Relaxed structures from a DFT study of interstitial O near the interface of amorphous Al2O3 on amorphous InGaZn4O7

They can include metastable forms and reference structures, such as a clean host or a free molecule. Learned potentials proposed many of the starting structures, and made any amorphous part.

A periodic cell (Al52Ga11In11O156Zn44), relaxed in r2SCAN:
274
Lattice="11 0 0 0 11 0 0 0 25.5228" pbc="T T T"
Al 3.652 1.377 0.03
Zn 3.397 4.46 0.092
Zn 0.561 1.343 0.243
O 8.509 7.7 0.174
Al 10.661 4.58 0.353
Zn 10.47 7.891 0.417
Zn 5.075 8.673 0.4
Ga 6.652 0.532 0.495
Zn 2.179 7.054 0.454
O 5.339 4.314 0.628
In 7.466 5.756 0.615
O 7.002 9.743 0.585
O 3.191 8.883 0.804
Zn 8.595 2.339 1.413
O 5.986 7.195 1.437
O 2.917 5.663 1.503
O 3.965 1.872 1.705
O 10.413 1.582 1.846
O 6.868 1.381 2.122
O 7.735 4.007 2.085
O 10.817 4.485 2.146
O 0.835 7.638 2.078
In 7.72 8.438 2.123
Zn 4.45 6.505 2.417
In 5.678 3.178 2.46
Zn 1.286 5.731 2.626
O 8.742 6.653 2.634
Zn 2.338 8.926 2.654
Zn 10.704 10.92 2.82
Ga 3.041 0.969 3.05
O 9.502 9.405 2.954
O 1.657 10.711 3.025
Zn 0.319 2.795 3.181
O 4.801 4.896 3.442
Zn 10.425 7.697 3.517
O 3.764 7.917 3.633
In 8.922 4.84 3.657
O 6.922 9.553 3.674
Zn 6.324 0.559 3.824
O 2.156 2.459 3.8
O 4.395 10.983 3.81
O 5.475 2.458 4.468
O 1.88 5.487 4.488
Zn 5.217 8.968 4.466
Ga 8.64 10.011 4.613
O 10.179 3.378 4.717
O 10.279 0.173 4.811
In 3.338 3.883 4.76
O 0.891 8.387 4.821
Zn 5.684 5.777 4.926
O 9.92 6.306 5.105
Zn 2.57 7.316 5.084
O 7.527 5.019 5.288
Zn 1.01 10.333 5.263
O 7.657 0.428 5.358
O 6.345 7.403 5.619
Zn 4.338 0.612 5.671
In 0.324 4.828 5.799
O 8.914 8.653 5.827
Zn 9.432 1.575 5.921
Ga 8.121 6.869 5.943
O 2.479 0.291 6.149
In 6.458 3.255 6.214
O 4.624 4.636 6.168
O 5.008 9.785 6.227
In 10.756 7.959 6.601
O 1.829 3.595 6.66
O 3.269 7.723 6.827
Zn 6.635 10.794 6.913
Zn 1.538 1.653 7.03
O 5.432 1.465 7.08
O 8.219 2.478 7.147
Zn 5.38 8.173 7.278
Zn 2.918 9.633 7.342
O 0.813 9.541 7.39
O 0.581 6.185 7.456
O 10.726 1.494 7.593
O 8.731 6.893 7.763
Zn 4.693 5.108 8.043
O 6.268 4.038 8.248
Zn 2.366 6.809 8.229
O 6.75 9.591 8.417
Zn 9.721 2.875 8.544
Ga 1.988 3.843 8.527
Zn 4.249 1.187 8.588
O 5.594 6.761 8.562
Zn 0.079 10.838 8.616
Zn 7.003 2.329 8.788
O 2.579 2.126 8.886
Zn 7.312 5.633 8.87
O 3.866 10.303 8.926
Zn 10.245 5.737 8.954
O 3.11 5.133 9.155
In 8.349 8.511 9.182
O 8.806 4.474 9.347
O 0.403 4.007 9.408
O 9.541 10.144 9.667
O 5.704 1.382 9.947
O 2.36 7.736 9.857
O 8.572 2.041 10.064
Zn 5.699 10.226 10.071
O 1.177 10.972 10.242
O 10.429 7.159 10.258
O 7.53 7.072 10.444
Zn 5.525 7.281 10.415
In 2.852 9.611 10.682
Ga 8.58 0.369 10.804
In 2.15 1.699 10.974
Ga 8.429 3.679 11.099
Ga 1.077 7.269 11.054
Zn 3.465 5.109 11.235
O 6.608 3.907 11.344
O 4.77 8.847 11.257
O 7.215 10.314 11.306
Ga 5.418 2.477 11.386
Zn 0.412 4.401 11.366
Zn 10.799 9.99 11.398
O 3.714 3.186 11.515
Zn 8.984 6.945 11.748
O 3.482 0.314 11.815
O 9.611 4.936 11.837
O 1.698 5.772 12.04
O 4.937 6.136 11.953
O 1.197 8.818 12.04
O 9.786 0.425 12.176
O 0.73 2.666 12.153
O 9.404 8.651 12.645
Zn 6.475 5.305 12.765
O 8.455 2.636 12.868
Zn 4.737 7.841 12.985
Zn 7.743 9.575 13.01
O 5.642 1.616 13.118
Ga 10.187 1.986 13.123
Al 4.125 0.528 13.413
O 8.006 6.228 13.603
Zn 0.015 8.586 13.682
Zn 9.667 5.271 13.787
O 3.004 7.527 13.862
Zn 4.313 3.263 14.038
Al 1.994 6.069 14.003
Ga 7.115 2.418 14.101
Zn 1.58 2.679 14.131
O 6.346 8.314 14.1
O 2.724 4.426 14.203
O 0.207 6.666 14.204
O 3.204 1.659 14.295
O 6.188 4.068 14.321
O 4.232 9.976 14.326
O 0.213 1.235 14.399
O 10.519 3.712 14.381
O 7.213 10.631 14.589
O 1.242 9.614 14.831
Al 2.861 8.911 14.93
Al 7.58 7.306 14.963
Al 5.793 9.752 15.245
Al 0.369 10.989 15.543
O 7.798 1.883 15.75
O 9.062 7.807 15.831
O 9.715 10.409 15.941
Al 8.131 0.175 15.961
Al 5.894 4.769 16.042
O 4.348 5.698 15.979
O 1.808 6.005 15.954
Al 0.169 6.708 16.032
O 4.591 3.248 16.139
Al 10.753 3.759 16.101
Al 2.956 4.443 16.112
O 1.492 3.247 16.236
O 6.834 6.362 16.227
O 5.33 0.15 16.541
O 10.1 5.404 16.575
O 3.193 8.404 16.577
O 6.379 8.892 16.691
O 7.389 4.14 16.974
Al 9.735 8.956 16.961
O 0.902 0.519 17.053
Al 4.834 1.777 17.08
O 0.336 8.182 17.06
O 9.847 2.844 17.233
Al 3.519 6.497 17.384
Al 1.616 1.985 17.506
Al 7.954 2.515 17.518
Al 8.538 5.36 17.524
O 7.739 0.013 17.712
Al 6.429 7.45 17.789
Al 1.927 8.645 17.817
O 3.283 1.518 17.913
O 3.058 4.737 17.892
Al 6.083 10.238 17.968
O 6.158 2.317 18.191
O 5.032 6.54 18.414
O 7.786 6.59 18.567
O 2.429 7.192 18.615
O 9.472 9.413 18.66
O 2.222 10.027 18.831
O 1.092 2.933 18.899
O 8.778 1.891 19.095
Al 10.193 3.056 19.09
O 9.174 4.562 19.081
O 5.986 8.809 19.072
Al 8.94 0.127 19.231
Al 3.328 0.338 19.236
O 5.084 0.113 19.316
Al 2.499 4.182 19.433
Al 5.726 3.085 19.703
O 3.918 3.102 20.041
O 6.455 4.675 20.051
O 1.143 5.277 20.064
Al 8.196 5.608 20.145
Al 5.196 5.923 20.062
O 0.735 8.397 20.141
Al 10.008 8.485 20.052
O 10.686 0.23 20.235
Al 2.039 6.953 20.326
Al 1.192 10.128 20.411
O 9.35 6.973 20.462
O 7.75 10.791 20.549
O 3.566 5.59 20.609
Al 5.046 8.64 20.568
O 2.452 0.421 20.786
Al 6.099 0.34 20.851
O 10.544 2.998 20.933
O 3.314 8.342 20.976
O 5.852 2.053 21.13
O 5.858 7.146 21.18
Al 0.602 4.318 21.406
O 9.517 9.158 21.637
Al 10.767 1.391 21.653
O 5.307 9.98 21.667
Al 4.162 2.626 21.795
O 2.233 3.717 22.029
O 8.393 5.534 22.026
O 1.841 6.641 22.134
Al 9.034 7.283 22.189
Al 8.397 10.441 22.218
O 0.944 10.07 22.355
O 9.284 1.04 22.515
Al 3.3 5.338 22.482
Al 2.35 0.31 22.588
O 4.729 4.092 22.683
O 3.945 1.157 22.783
Al 2.977 8.066 22.753
O 1.075 1.618 22.933
O 6.855 0.311 23.004
O 10.838 4.777 22.951
O 7.628 7.899 23.015
O 4.21 6.821 23.148
Al 5.968 7.192 23.078
O 7.703 3.304 23.21
Al 9.039 4.543 23.302
O 10.445 7.476 23.277
Al 10.615 9.299 23.376
Al 5.075 10.561 23.392
O 3.259 9.84 23.485
Al 7.98 1.602 23.553
Al 6.169 4.136 23.686
Al 0.846 6.355 23.665
Al 1.653 3.254 23.773
O 8.953 9.902 23.896
O 2.271 5.086 24.056
O 6.504 5.783 24.148
O 5.753 8.84 24.105
O 1.952 7.859 24.242
Al 7.676 8.867 24.563
O 3.062 2.788 24.765
Al 2.12 9.589 25.012
O 5.044 0.372 25.093
O 0.419 3.17 25.126
O 9.057 4.703 25.101
O 0.295 9.531 25.087
O 8.095 1.433 25.278
O 5.937 3.274 25.258
O 0.33 6.139 25.425
O 2.184 0.356 25.467

A periodic cell (Al52Ga11In11O156Zn44), relaxed in r2SCAN:
274
Lattice="11 0 0 0 11 0 0 0 25.5228" pbc="T T T"
Al 3.608 1.339 0.039
Zn 3.562 4.389 0.047
Zn 0.537 1.321 0.22
O 5.524 3.868 0.157
O 8.543 7.712 0.164
Al 10.723 4.547 0.337
Zn 4.976 8.933 0.319
Zn 2.24 6.989 0.409
Zn 10.52 7.878 0.446
Ga 6.655 0.479 0.525
In 7.643 5.715 0.563
O 6.963 9.68 0.603
O 3.109 8.912 0.788
O 5.252 7.164 1.12
Zn 8.616 2.308 1.434
O 2.801 5.488 1.43
O 3.939 1.865 1.694
O 10.42 1.573 1.837
O 6.452 6.82 1.918
O 6.87 1.377 2.111
O 7.788 4.008 2.056
O 10.817 4.434 2.129
O 0.899 7.62 2.079
In 7.871 8.465 2.129
In 5.697 3.221 2.272
Zn 4.099 6.458 2.517
Zn 1.234 5.706 2.619
O 8.992 6.693 2.65
Zn 2.341 8.944 2.643
Zn 10.752 10.952 2.85
O 9.572 9.442 2.966
O 1.68 10.718 3.049
Ga 3.061 0.972 3.071
Zn 0.339 2.779 3.183
O 4.772 4.856 3.328
Zn 10.501 7.716 3.547
In 8.975 4.85 3.642
O 6.968 9.584 3.629
O 3.736 7.952 3.69
O 2.16 2.438 3.831
O 4.415 10.999 3.829
Zn 6.317 0.642 3.856
O 5.54 2.53 4.36
Zn 5.301 8.937 4.435
O 1.904 5.483 4.474
Ga 8.647 10.035 4.611
O 10.206 3.369 4.715
In 3.386 3.857 4.714
O 10.288 0.189 4.831
Zn 5.735 5.749 4.77
O 0.875 8.375 4.87
Zn 2.554 7.322 5.13
O 7.544 5.017 5.228
O 9.936 6.271 5.187
Zn 0.976 10.309 5.316
O 7.67 0.454 5.355
O 6.337 7.368 5.565
Zn 4.301 0.499 5.71
In 0.361 4.811 5.811
O 8.902 8.644 5.791
Zn 9.442 1.605 5.917
Ga 8.115 6.859 5.922
O 4.655 4.676 6.093
O 2.451 0.235 6.207
In 6.463 3.253 6.163
O 5.099 9.755 6.197
In 10.71 7.916 6.638
O 1.859 3.587 6.673
O 3.258 7.746 6.865
Zn 6.661 10.808 6.911
O 5.404 1.472 7.025
Zn 1.551 1.656 7.045
O 8.217 2.493 7.14
Zn 5.353 8.155 7.24
O 0.748 9.512 7.434
Zn 2.814 9.605 7.441
O 0.604 6.164 7.487
O 10.732 1.505 7.601
O 8.736 6.917 7.753
Zn 4.702 5.134 7.971
O 6.272 4.056 8.198
Zn 2.366 6.793 8.255
O 6.768 9.641 8.439
Zn 9.724 2.882 8.546
Ga 2.004 3.845 8.539
O 5.607 6.775 8.541
Zn 4.261 1.191 8.567
Zn 0.053 10.855 8.636
Zn 7.008 2.361 8.775
O 2.591 2.126 8.895
Zn 7.316 5.639 8.855
O 3.861 10.31 8.929
Zn 10.266 5.73 8.977
O 3.149 5.129 9.142
In 8.344 8.524 9.176
O 8.811 4.484 9.341
O 0.423 4.004 9.431
O 9.532 10.151 9.695
O 5.708 1.406 9.925
O 2.373 7.741 9.873
O 8.573 2.053 10.063
Zn 5.707 10.242 10.075
O 1.179 10.975 10.247
O 10.44 7.164 10.266
O 7.533 7.08 10.437
Zn 5.526 7.288 10.399
In 2.859 9.62 10.7
Ga 8.573 0.387 10.819
In 2.153 1.706 10.976
Ga 8.435 3.687 11.101
Ga 1.084 7.278 11.068
Zn 3.478 5.117 11.226
O 6.612 3.917 11.333
O 4.779 8.854 11.252
O 7.196 10.359 11.339
Ga 5.422 2.485 11.378
Zn 0.424 4.406 11.387
Zn 10.797 9.997 11.408
O 3.719 3.195 11.524
Zn 8.986 6.956 11.744
O 3.494 0.327 11.813
O 9.618 4.945 11.836
O 4.945 6.148 11.945
O 1.711 5.78 12.047
O 1.202 8.828 12.051
O 9.79 0.438 12.183
O 0.739 2.668 12.165
O 9.408 8.658 12.649
Zn 6.479 5.312 12.76
O 8.456 2.647 12.868
Zn 4.741 7.85 12.98
Zn 7.747 9.583 13.014
O 5.646 1.628 13.113
Ga 10.189 1.997 13.133
Al 4.133 0.538 13.412
O 8.009 6.237 13.6
Zn 0.016 8.593 13.693
Zn 9.671 5.285 13.788
O 3.013 7.534 13.868
Zn 4.311 3.272 14.028
Al 2.006 6.075 14.013
Ga 7.115 2.427 14.099
Zn 1.584 2.682 14.139
O 6.348 8.324 14.094
O 2.725 4.431 14.214
O 0.219 6.673 14.215
O 3.208 1.664 14.295
O 6.186 4.077 14.316
O 4.233 9.983 14.321
O 0.21 1.248 14.414
O 10.521 3.724 14.38
O 7.214 10.639 14.592
O 1.245 9.625 14.836
Al 2.865 8.921 14.934
Al 7.576 7.314 14.961
Al 5.793 9.761 15.239
Al 0.371 10.998 15.552
O 7.804 1.891 15.747
O 9.051 7.819 15.835
O 9.717 10.415 15.946
Al 8.134 0.182 15.961
Al 5.893 4.775 16.039
O 4.347 5.699 15.993
O 1.821 6.011 15.973
Al 0.183 6.711 16.042
O 4.589 3.25 16.136
Al 10.755 3.766 16.099
Al 2.964 4.436 16.127
O 1.492 3.255 16.244
O 6.825 6.37 16.22
O 5.327 0.159 16.533
O 10.102 5.412 16.57
O 3.191 8.414 16.582
O 6.367 8.897 16.686
O 7.392 4.15 16.963
Al 9.731 8.961 16.965
O 0.898 0.53 17.064
Al 4.83 1.782 17.081
O 0.332 8.188 17.062
O 9.85 2.853 17.232
Al 3.507 6.494 17.392
Al 1.611 1.997 17.518
Al 7.956 2.528 17.511
Al 8.537 5.374 17.514
O 7.736 0.015 17.709
Al 6.418 7.457 17.784
Al 1.924 8.651 17.819
O 3.279 1.53 17.92
O 3.064 4.727 17.913
Al 6.077 10.243 17.957
O 6.16 2.328 18.183
O 5.021 6.555 18.424
O 7.779 6.6 18.555
O 2.417 7.195 18.619
O 9.474 9.426 18.665
O 2.212 10.03 18.834
O 1.089 2.936 18.916
O 8.775 1.901 19.089
Al 10.191 3.069 19.09
O 9.171 4.575 19.069
O 5.982 8.82 19.066
Al 8.937 0.138 19.228
Al 3.32 0.342 19.237
O 5.081 0.132 19.296
Al 2.509 4.182 19.466
Al 5.735 3.091 19.698
O 6.453 4.684 20.035
O 3.937 3.097 20.077
O 1.136 5.286 20.064
Al 8.182 5.613 20.131
Al 5.191 5.925 20.067
Al 9.994 8.501 20.065
O 0.721 8.402 20.152
O 10.671 0.244 20.255
Al 2.022 6.956 20.329
Al 1.18 10.135 20.419
O 9.324 6.99 20.46
O 7.752 10.804 20.547
O 3.57 5.572 20.623
Al 5.039 8.633 20.558
Al 6.097 0.344 20.821
O 2.449 0.412 20.787
O 10.52 3.019 20.934
O 3.31 8.329 20.975
O 5.895 2.061 21.125
O 5.856 7.149 21.181
Al 0.584 4.335 21.41
O 9.508 9.182 21.65
O 5.299 9.989 21.632
Al 10.74 1.416 21.663
Al 4.24 2.625 21.826
O 2.21 3.737 22.024
O 8.384 5.506 22.003
O 1.836 6.632 22.137
Al 9.025 7.258 22.188
Al 8.385 10.477 22.223
O 0.937 10.065 22.366
O 9.236 1.11 22.531
Al 3.289 5.326 22.497
Al 2.345 0.311 22.582
O 3.969 1.134 22.764
O 4.721 4.075 22.787
Al 2.974 8.057 22.751
O 1.069 1.616 22.914
O 10.807 4.783 22.95
O 6.825 0.325 22.998
O 7.632 7.886 23.012
Al 5.965 7.199 23.083
O 4.211 6.814 23.154
Al 8.985 4.518 23.291
O 10.435 7.47 23.263
O 7.551 3.35 23.387
Al 10.584 9.292 23.36
Al 5.069 10.572 23.35
O 3.252 9.833 23.477
Al 7.901 1.636 23.562
Al 0.829 6.342 23.661
Al 1.67 3.246 23.762
O 8.923 9.924 23.896
Al 6.032 4.188 23.981
O 2.28 5.073 24.073
O 5.761 8.884 24.057
O 6.546 5.846 24.197
O 1.938 7.849 24.234
Al 7.669 8.854 24.548
O 3.07 2.731 24.722
Al 2.064 9.574 24.986
O 5.032 0.348 25.115
O 0.442 3.138 25.107
O 9.123 4.644 25.079
O 0.253 9.52 25.073
O 8.026 1.447 25.288
O 2.147 0.335 25.441
O 0.326 6.134 25.421

A periodic cell (Al52Ga11In11O156Zn44, charge +1, net moment 1 μB), relaxed in r2SCAN:
274
Lattice="11 0 0 0 11 0 0 0 25.5228" pbc="T T T"
Al 3.655 1.38 0.042
Zn 3.4 4.468 0.09
Zn 0.564 1.352 0.226
O 8.506 7.693 0.189
Al 10.661 4.59 0.358
Zn 2.192 7.05 0.447
Zn 10.475 7.897 0.394
Zn 5.086 8.682 0.403
Ga 6.665 0.538 0.492
O 5.343 4.329 0.63
In 7.441 5.755 0.582
O 7.008 9.747 0.596
O 3.202 8.884 0.809
Zn 8.599 2.365 1.4
O 2.924 5.667 1.513
O 5.999 7.201 1.458
O 3.977 1.876 1.72
O 10.42 1.604 1.845
O 6.882 1.396 2.12
O 7.741 4.042 2.083
O 0.852 7.652 2.085
In 7.735 8.449 2.129
O 10.815 4.503 2.159
Zn 4.456 6.506 2.418
In 5.69 3.189 2.455
Zn 1.289 5.75 2.63
Zn 2.354 8.928 2.642
O 8.784 6.712 2.715
Zn 10.706 10.944 2.801
O 9.516 9.433 2.964
Ga 3.049 0.979 3.057
O 1.666 10.711 3.066
Zn 0.316 2.809 3.185
O 4.8 4.895 3.457
Zn 10.44 7.713 3.51
O 3.781 7.923 3.647
In 8.931 4.861 3.658
O 6.942 9.584 3.688
Zn 6.343 0.575 3.822
O 2.155 2.461 3.817
O 4.401 10.993 3.836
O 5.527 2.443 4.459
O 1.879 5.514 4.505
Zn 5.243 8.966 4.452
Ga 8.669 10.022 4.621
O 10.174 3.386 4.731
O 10.3 0.192 4.816
In 3.319 3.907 4.757
O 0.905 8.396 4.837
Zn 5.684 5.786 4.934
Zn 2.588 7.34 5.1
O 9.921 6.318 5.159
Zn 1.054 10.354 5.189
O 7.525 5.031 5.289
O 7.697 0.449 5.382
O 6.336 7.409 5.649
Zn 4.345 0.606 5.689
In 0.321 4.84 5.813
Zn 9.436 1.581 5.928
O 8.907 8.674 5.856
Ga 8.124 6.879 5.953
O 2.485 0.28 6.171
In 6.468 3.26 6.191
O 4.631 4.616 6.17
O 5.062 9.795 6.215
In 10.757 7.974 6.599
O 1.825 3.599 6.661
O 3.308 7.762 6.857
Zn 6.664 10.803 6.919
Zn 1.53 1.657 7.017
O 5.44 1.466 7.09
O 8.21 2.484 7.161
Zn 5.37 8.21 7.298
O 0.806 9.532 7.437
Zn 2.836 9.645 7.401
O 0.595 6.207 7.468
O 10.712 1.505 7.583
O 8.707 6.891 7.782
Zn 4.691 5.093 8.039
O 6.29 4.057 8.24
Zn 2.369 6.811 8.234
O 6.704 9.544 8.409
Ga 1.986 3.841 8.529
O 5.594 6.754 8.544
Zn 4.241 1.191 8.595
Zn 9.735 2.888 8.565
Zn 0.061 10.852 8.622
Zn 7.001 2.335 8.788
O 2.563 2.116 8.877
Zn 7.318 5.641 8.879
O 3.866 10.299 8.937
Zn 10.247 5.753 8.952
O 3.115 5.133 9.144
In 8.352 8.509 9.201
O 0.395 4.016 9.401
O 8.805 4.486 9.351
O 9.513 10.166 9.648
O 5.707 1.39 9.942
O 2.356 7.738 9.862
O 8.562 2.051 10.06
Zn 5.676 10.224 10.079
O 1.161 10.976 10.246
O 10.405 7.178 10.255
O 7.509 7.061 10.439
Zn 5.503 7.266 10.412
In 2.834 9.609 10.703
Ga 8.562 0.381 10.801
In 2.143 1.7 10.98
Ga 8.415 3.681 11.114
Ga 1.057 7.275 11.05
O 4.766 8.84 11.25
O 6.592 3.919 11.329
Zn 3.446 5.108 11.252
O 7.21 10.289 11.275
Ga 5.407 2.484 11.389
Zn 0.401 4.402 11.37
Zn 10.779 10.001 11.408
O 3.7 3.185 11.478
O 3.49 0.313 11.803
O 9.601 4.941 11.835
Zn 8.965 6.943 11.758
O 4.928 6.141 11.947
O 1.682 5.777 12.027
O 1.181 8.825 12.034
O 0.713 2.666 12.142
O 9.758 0.432 12.176
O 9.394 8.667 12.623
Zn 6.464 5.305 12.771
O 8.438 2.639 12.859
Zn 4.734 7.841 12.999
Zn 7.731 9.582 13.011
O 5.639 1.617 13.108
Ga 10.174 1.995 13.13
Al 4.124 0.527 13.409
O 8.001 6.238 13.593
Zn 10.997 8.591 13.685
Zn 9.657 5.269 13.793
O 2.993 7.531 13.849
Al 1.979 6.072 14.004
Ga 7.106 2.42 14.105
Zn 1.571 2.679 14.135
Zn 4.309 3.263 14.069
O 6.347 8.323 14.092
O 2.716 4.428 14.188
O 0.186 6.67 14.184
O 3.196 1.662 14.276
O 6.181 4.072 14.319
O 4.227 9.974 14.319
O 0.215 1.222 14.379
O 10.501 3.7 14.377
O 7.204 10.644 14.579
O 1.233 9.611 14.824
Al 2.853 8.909 14.929
Al 7.577 7.312 14.966
Al 5.788 9.762 15.248
Al 0.362 10.988 15.538
O 7.796 1.888 15.746
O 9.076 7.804 15.817
O 1.778 6.001 15.93
O 9.706 10.407 15.933
Al 8.126 0.179 15.959
Al 5.886 4.777 16.049
O 4.334 5.702 15.974
Al 0.141 6.719 16.02
O 4.587 3.251 16.141
Al 10.745 3.759 16.1
Al 2.935 4.458 16.108
O 1.484 3.247 16.227
O 6.818 6.371 16.217
O 5.328 0.152 16.538
O 10.087 5.401 16.562
O 3.189 8.401 16.574
O 6.4 8.9 16.685
O 0.894 0.525 17.044
O 7.384 4.144 16.976
Al 9.731 8.959 16.962
Al 4.832 1.781 17.086
O 0.331 8.184 17.058
O 9.839 2.846 17.235
Al 3.529 6.503 17.393
Al 1.612 1.988 17.503
Al 7.948 2.515 17.522
Al 8.544 5.35 17.534
O 7.738 0.029 17.71
Al 6.434 7.454 17.787
Al 1.922 8.645 17.818
O 3.278 1.52 17.91
O 3.045 4.747 17.884
Al 6.085 10.244 17.969
O 6.155 2.323 18.194
O 5.042 6.533 18.411
O 7.793 6.593 18.558
O 2.434 7.197 18.617
O 9.465 9.418 18.659
O 2.218 10.032 18.825
O 1.089 2.939 18.894
O 8.775 1.897 19.103
Al 10.193 3.057 19.096
O 9.179 4.566 19.087
O 5.977 8.811 19.063
Al 8.94 0.134 19.236
Al 3.326 0.34 19.233
O 5.083 0.117 19.313
Al 2.495 4.186 19.427
Al 5.726 3.094 19.706
O 3.916 3.113 20.036
O 6.459 4.682 20.056
O 1.146 5.279 20.068
Al 8.197 5.614 20.148
Al 5.199 5.929 20.066
O 0.733 8.399 20.136
Al 10.005 8.492 20.052
O 10.685 0.232 20.235
Al 2.038 6.957 20.328
Al 1.193 10.13 20.408
O 9.343 6.982 20.464
O 3.568 5.6 20.611
Al 5.042 8.65 20.567
O 7.748 10.793 20.552
Al 6.097 0.347 20.847
O 2.451 0.427 20.784
O 10.55 2.998 20.939
O 3.31 8.354 20.978
O 5.846 2.058 21.131
O 5.859 7.158 21.179
Al 0.607 4.319 21.409
O 9.52 9.162 21.643
Al 10.771 1.39 21.657
O 5.307 9.988 21.669
Al 4.153 2.633 21.792
O 2.237 3.717 22.035
O 8.399 5.537 22.03
O 1.841 6.649 22.137
Al 9.036 7.287 22.193
Al 8.394 10.443 22.222
O 0.948 10.072 22.353
O 9.287 1.038 22.518
Al 3.303 5.346 22.482
Al 2.353 0.313 22.585
O 4.727 4.096 22.682
O 3.944 1.164 22.787
Al 2.975 8.076 22.754
O 1.077 1.617 22.947
O 6.856 0.317 23.013
O 10.846 4.781 22.956
O 7.63 7.899 23.022
O 4.21 6.832 23.149
Al 5.966 7.204 23.073
O 7.707 3.307 23.211
Al 9.047 4.543 23.3
O 10.445 7.482 23.288
Al 10.616 9.307 23.372
Al 5.077 10.574 23.393
O 3.259 9.85 23.494
Al 7.985 1.606 23.552
Al 6.171 4.137 23.674
Al 0.848 6.359 23.666
Al 1.657 3.259 23.778
O 8.953 9.903 23.903
O 2.277 5.093 24.061
O 6.494 5.787 24.139
O 5.759 8.848 24.111
O 1.954 7.866 24.247
Al 7.678 8.868 24.567
O 3.06 2.789 24.781
Al 2.125 9.595 25.018
O 5.051 0.38 25.101
O 0.42 3.182 25.132
O 9.058 4.71 25.103
O 0.298 9.542 25.088
O 8.105 1.442 25.279
O 5.949 3.293 25.261
O 0.337 6.146 25.433
O 2.189 0.355 25.507
